Relaxed surfaces of Ba3Na2O4 (R-3m)

Miller indices refer to the conventional cell with roughly a = 3.9 Å, c = 38.1 Å. A slab's termination, or an adsorbate's site, needn't be the most stable one. Unless it was free, the lattice is the bulk crystal's, which may come from another functional.

A (0001) slab (3 Ba, 2 Na and 4 O atoms), relaxed in r2SCAN+rVV10:
9
Lattice="3.8978 0 0 -1.9489 3.3756 0 0 0 26.9625" pbc="T T F"
Na 0 0 7.892
O 0 2.25 8.727
Ba 1.949 1.125 10.294
O 0 0 11.888
Ba 0 2.25 13.481
O 1.949 1.125 15.075
Ba 0 0 16.668
O 0 2.25 18.235
Na 1.949 1.125 19.071

A (10-17) slab (12 Ba, 8 Na and 16 O atoms), relaxed in r2SCAN+rVV10:
36
Lattice="3.8978 0 0 -1.9489 14.9434 0 0 0 26.172" pbc="T T F"
Na 0 6.08 8.014
O 1.949 7.351 8.527
Ba 0 9.275 8.571
O 1.949 11.203 8.82
Ba 0 13.16 8.786
Ba 1.949 2.109 8.995
O 0 0.155 9.071
O 0 4.041 9.267
Na 1.949 5.33 9.734
Na 1.949 7.832 10.792
O 0 9.12 11.237
Ba 1.949 11.067 11.41
O 0 13.045 11.391
Ba 0 0.013 11.628
O 1.949 1.984 11.599
Ba 0 3.886 11.886
O 1.949 5.827 12.042
Na 0 7.111 12.542
Na 0 9.611 13.63
O 1.949 10.896 14.13
Ba 0 12.836 14.286
Ba 1.949 1.766 14.545
O 1.949 14.739 14.573
O 0 3.678 14.781
Ba 1.949 5.656 14.762
O 0 7.602 14.935
Na 1.949 8.891 15.38
Na 1.949 11.392 16.438
O 0 12.682 16.905
O 1.949 1.624 17.101
Ba 1.949 14.614 17.177
Ba 0 3.562 17.386
O 1.949 5.52 17.352
Ba 0 7.448 17.601
O 1.949 9.372 17.645
Na 0 10.642 18.158

A (1 0 -1 10) slab (15 Ba, 10 Na and 20 O atoms), relaxed in r2SCAN+rVV10:
45
Lattice="3.8978 0 0 0 16.9669 0 0 0 27.1597" pbc="T T F"
Ba 1.949 1.522 8.104
O 0 3.354 8.094
Na 1.949 4.687 8.102
O 0 16.578 8.514
Ba 1.949 14.719 8.586
Na 1.949 7.813 8.912
Ba 1.949 10.943 8.984
O 0 12.807 8.951
O 0 9.037 9.216
O 1.949 5.858 10.257
Ba 0 3.863 10.589
Na 0 7.153 10.643
O 1.949 1.929 10.775
Ba 0 0.002 11.082
O 1.949 15.009 11.246
Na 0 9.813 11.382
Ba 0 13.113 11.53
O 1.949 11.156 11.657
O 0 8 12.897
Ba 1.949 6.106 13.092
Na 1.949 9.39 13.221
O 0 4.172 13.339
Ba 1.949 2.239 13.58
O 0 0.305 13.821
Na 1.949 12.054 13.938
Ba 1.949 15.338 14.067
O 0 13.444 14.263
O 1.949 10.288 15.503
Ba 0 8.331 15.629
Na 0 11.631 15.778
O 1.949 6.435 15.914
Ba 0 4.476 16.078
O 1.949 2.548 16.385
Na 0 14.291 16.517
Ba 0 0.614 16.571
O 1.949 15.586 16.903
O 0 12.407 17.944
O 0 8.637 18.209
Ba 1.949 10.501 18.176
Na 1.949 13.631 18.247
O 0 4.866 18.646
Ba 1.949 6.725 18.574
O 0 1.123 19.066
Ba 1.949 2.955 19.056
Na 1.949 16.757 19.057

A (10-14) slab (24 Ba, 16 Na and 32 O atoms), relaxed in r2SCAN+rVV10:
72
Lattice="7.7956 0 0 0 13.4732 0 0 0 28.5266" pbc="T T F"
Ba 0 0.554 7.881
O 1.687 2.118 8.609
O 6.108 2.118 8.609
Na 1.963 7.85 8.823
Na 5.833 7.85 8.823
Ba 3.898 3.662 8.875
Ba 0 4.031 8.999
O 1.985 5.686 9.649
O 5.811 5.686 9.649
O 0 9.003 9.602
O 3.898 9.001 9.607
Ba 1.982 10.812 10.054
Ba 5.814 10.812 10.054
O 0 12.806 10.099
Na 0 6.838 10.41
Na 3.898 6.767 10.386
O 3.898 12.576 10.745
Ba 1.991 1.101 10.986
Ba 5.804 1.101 10.986
O 3.898 3.017 11.393
O 0 3.069 11.665
Na 0 8.991 11.941
Na 3.898 8.983 11.959
Ba 1.97 4.845 12.129
Ba 5.826 4.845 12.129
O 1.937 10.141 12.619
O 5.859 10.141 12.619
O 0 6.764 12.713
O 3.898 6.754 12.823
Ba 0 12.014 13.21
Ba 3.898 12.027 13.245
Na 1.933 7.878 13.482
Na 5.863 7.878 13.482
O 1.881 0.409 13.706
O 5.915 0.409 13.706
Ba 0 2.271 14.225
Ba 3.898 2.239 14.301
O 2.017 4.101 14.82
O 5.779 4.101 14.82
Na 1.965 10.106 15.045
Na 5.831 10.106 15.045
Ba 0 5.957 15.282
Ba 3.898 5.97 15.317
O 0 11.229 15.704
O 3.898 11.22 15.813
O 1.961 7.842 15.908
O 5.835 7.842 15.908
Ba 1.928 13.138 16.398
Ba 5.868 13.138 16.398
Na 0 9.001 16.568
Na 3.898 8.993 16.585
O 3.898 1.441 16.862
O 0 1.493 17.134
Ba 1.907 3.41 17.541
Ba 5.889 3.41 17.541
O 0 5.407 17.782
Na 3.898 11.146 18.117
Na 0 11.216 18.141
O 3.898 5.178 18.428
Ba 1.916 7.172 18.472
Ba 5.879 7.172 18.472
O 0 8.983 18.919
O 3.898 8.981 18.925
O 1.913 12.297 18.877
O 5.883 12.297 18.877
Ba 3.898 0.479 19.528
Ba 0 0.848 19.651
Na 1.935 10.134 19.704
Na 5.861 10.134 19.704
O 2.21 2.392 19.917
O 5.585 2.392 19.917
Ba 3.898 3.956 20.646

A (0001) slab (6 Ba, 4 Na and 8 O atoms), relaxed in r2SCAN+rVV10 with the first 10 atoms held:
18
Lattice="3.8978 0 0 -1.9489 3.3756 0 0 0 39.6616" pbc="T T F"
Ba 0 2.25 13.481
O 1.949 1.125 15.075
Ba 0 0 16.668
O 0 2.25 18.236
Na 1.949 1.125 19.062
Na 0 2.25 20.599
O 1.949 1.125 21.425
Ba 0 0 22.994
O 0 2.25 24.586
Ba 1.949 1.125 26.18
Na 0 0 7.892
O 0 2.25 8.727
Ba 1.949 1.125 10.294
O 0 0 11.888
O 0 0 27.774
Ba 0 2.25 29.367
O 1.949 1.125 30.934
Na 0 0 31.77

A (10-17) slab (18 Ba, 12 Na and 24 O atoms), relaxed in r2SCAN+rVV10 with the first 18 atoms held:
54
Lattice="3.8978 0 0 -1.9489 14.9434 0 0 0 31.9093" pbc="T T F"
Na 0 9.607 13.637
O 1.949 10.903 14.158
Ba 0 12.829 14.287
O 1.949 14.775 14.404
Ba 1.949 1.779 14.52
O 0 3.727 14.636
Ba 1.949 5.673 14.753
O 0 7.599 14.883
Na 1.949 8.894 15.403
Na 1.949 11.387 16.506
O 0 12.682 17.027
Ba 1.949 14.608 17.156
O 1.949 1.611 17.273
Ba 0 3.558 17.389
O 1.949 5.506 17.505
Ba 0 7.452 17.622
O 1.949 9.378 17.751
Na 0 10.674 18.272
Na 0 6.073 8.001
O 1.949 7.351 8.53
Ba 0 9.268 8.572
O 1.949 11.201 8.827
Ba 0 13.156 8.791
O 0 0.149 9.039
Ba 1.949 2.105 8.993
O 0 4.035 9.236
Na 1.949 5.33 9.729
Na 1.949 7.832 10.794
O 0 9.118 11.236
Ba 1.949 11.059 11.41
O 0 13.011 11.427
Ba 0 0.007 11.626
O 1.949 1.978 11.642
Ba 0 3.892 11.877
O 1.949 5.836 12.059
Na 0 7.112 12.53
Na 0 13.169 19.379
O 1.949 14.444 19.851
Ba 1.949 1.445 20.032
O 0 3.359 20.267
Ba 1.949 5.331 20.283
O 0 7.27 20.482
Ba 1.949 9.222 20.499
O 0 11.163 20.673
Na 1.949 12.449 21.115
Na 0 0.008 22.18
O 1.949 1.303 22.673
Ba 0 3.233 22.916
O 1.949 5.189 22.871
Ba 0 7.125 23.119
O 1.949 9.08 23.082
Ba 0 11.013 23.338
O 1.949 12.93 23.38
Na 0 14.208 23.908
